Relaxed structures: Pm-3m MgAg(110) on Fm-3m PbF2(110)

3 cells of MgAg(110) on 2 of PbF2(110), with [1-11] along [001]; the film is strained by +3.6% and +3.6% in the plane and −2.2% along its normal. The learned potential PET-MAD placed the film on the substrate, for up to three pairs of terminations. DFT then relaxed up to 6 Å on each side of the interface, with the rest of the substrate held and the rest of the film rigid, and the same atoms of each slab alone.

The interface (15 Ag, 36 F, 15 Mg and 18 Pb atoms), relaxed in r2SCAN+rVV10:
84
Lattice="0 5.8937 0 -8.335 0 0 0 0 43.2" pbc="T T F"
Pb -4.185 5.891 7.521
Pb -0.018 5.891 7.521
F -6.25 1.389 7.585
F -2.082 1.389 7.585
F -6.251 4.497 7.563
F -2.084 4.497 7.563
F -4.168 1.4 9.426
F -0.001 1.4 9.426
Pb -6.255 2.947 9.402
Pb -2.087 2.947 9.402
F -4.171 4.49 9.421
F -0.004 4.49 9.421
F -6.252 1.457 11.639
F -2.084 1.457 11.639
F -6.248 4.429 11.632
F -2.081 4.429 11.632
Pb -4.172 5.891 11.646
Pb -0.005 5.891 11.646
F -4.168 1.473 13.704
F 0 1.473 13.704
Pb -6.251 2.947 13.704
Pb -2.084 2.947 13.704
F -4.168 4.42 13.704
F 0 4.42 13.704
Pb -4.168 0 15.787
Pb 0 0 15.787
F -6.251 1.473 15.787
F -2.084 1.473 15.787
F -6.251 4.42 15.787
F -2.084 4.42 15.787
F -4.168 1.473 17.871
F 0 1.473 17.871
Pb -6.251 2.947 17.871
Pb -2.084 2.947 17.871
F -4.168 4.42 17.871
F 0 4.42 17.871
Pb -4.184 0.009 19.944
F -2.081 1.423 19.901
F -6.285 1.541 20.023
F -6.269 4.331 20.008
F -2.079 4.421 20.003
Pb -0.011 5.886 19.96
F -4.151 1.592 21.88
F -4.216 4.364 21.878
Pb -6.181 2.895 22.029
F -0.04 4.376 22.027
F -0.194 1.457 22.053
Pb -2.14 3.011 22.078
F -6.274 0.183 22.815
Pb -0.032 0.003 23.893
F -2.11 4.646 23.876
Pb -4.212 5.872 23.979
F -4.898 3.562 24.425
F -2.015 1.574 24.462
Mg -4.986 3.458 26.342
Mg -2.081 1.654 26.387
Ag -4.908 0.552 26.814
Ag -7.647 2.474 26.79
Ag -2.092 4.562 26.777
Mg -7.576 5.428 26.84
Ag -3.522 2.542 28.702
Ag -0.808 0.666 28.828
Mg -0.715 3.541 28.939
Ag -6.157 4.396 28.924
Mg -3.483 5.477 28.937
Mg -6.277 1.53 28.985
Ag -4.871 0.571 31.197
Mg -2.093 1.554 31.197
Ag -7.649 2.536 31.197
Mg -4.871 3.518 31.197
Ag -2.093 4.5 31.197
Mg -7.649 5.483 31.197
Mg -6.261 1.551 33.411
Mg -0.704 3.515 33.411
Mg -3.482 5.48 33.411
Ag -0.706 0.57 33.468
Ag -3.485 2.535 33.468
Ag -6.263 4.499 33.468
Ag -4.868 0.575 35.564
Ag -7.646 2.54 35.564
Ag -2.089 4.505 35.564
Mg -2.091 1.556 35.728
Mg -4.869 3.521 35.728
Mg -7.647 5.486 35.728

The strained slab of Pm-3m MgAg(110) alone (15 Ag and 15 Mg atoms), relaxed in r2SCAN+rVV10:
30
Lattice="0 5.8937 0 -8.335 0 0 0 0 22.4" pbc="T T F"
Mg -2.103 1.563 6.579
Mg -4.88 3.521 6.582
Mg -7.658 5.498 6.583
Ag -4.871 0.573 6.76
Ag -7.668 2.555 6.76
Ag -2.101 4.51 6.758
Ag -0.717 0.581 8.89
Mg -6.272 1.559 8.929
Ag -3.493 2.54 8.892
Mg -0.716 3.528 8.936
Ag -6.271 4.506 8.887
Mg -3.492 5.486 8.935
Ag -4.884 0.576 11.207
Mg -2.106 1.558 11.207
Ag -7.662 2.54 11.207
Mg -4.884 3.522 11.207
Ag -2.106 4.505 11.207
Mg -7.662 5.487 11.207
Mg -6.274 1.555 13.421
Mg -0.717 3.52 13.421
Mg -3.495 5.484 13.421
Ag -0.719 0.575 13.477
Ag -3.497 2.539 13.477
Ag -6.276 4.504 13.477
Ag -4.88 0.58 15.574
Ag -7.659 2.544 15.574
Ag -2.102 4.509 15.574
Mg -2.104 1.561 15.738
Mg -4.882 3.525 15.738
Mg -7.66 5.49 15.738
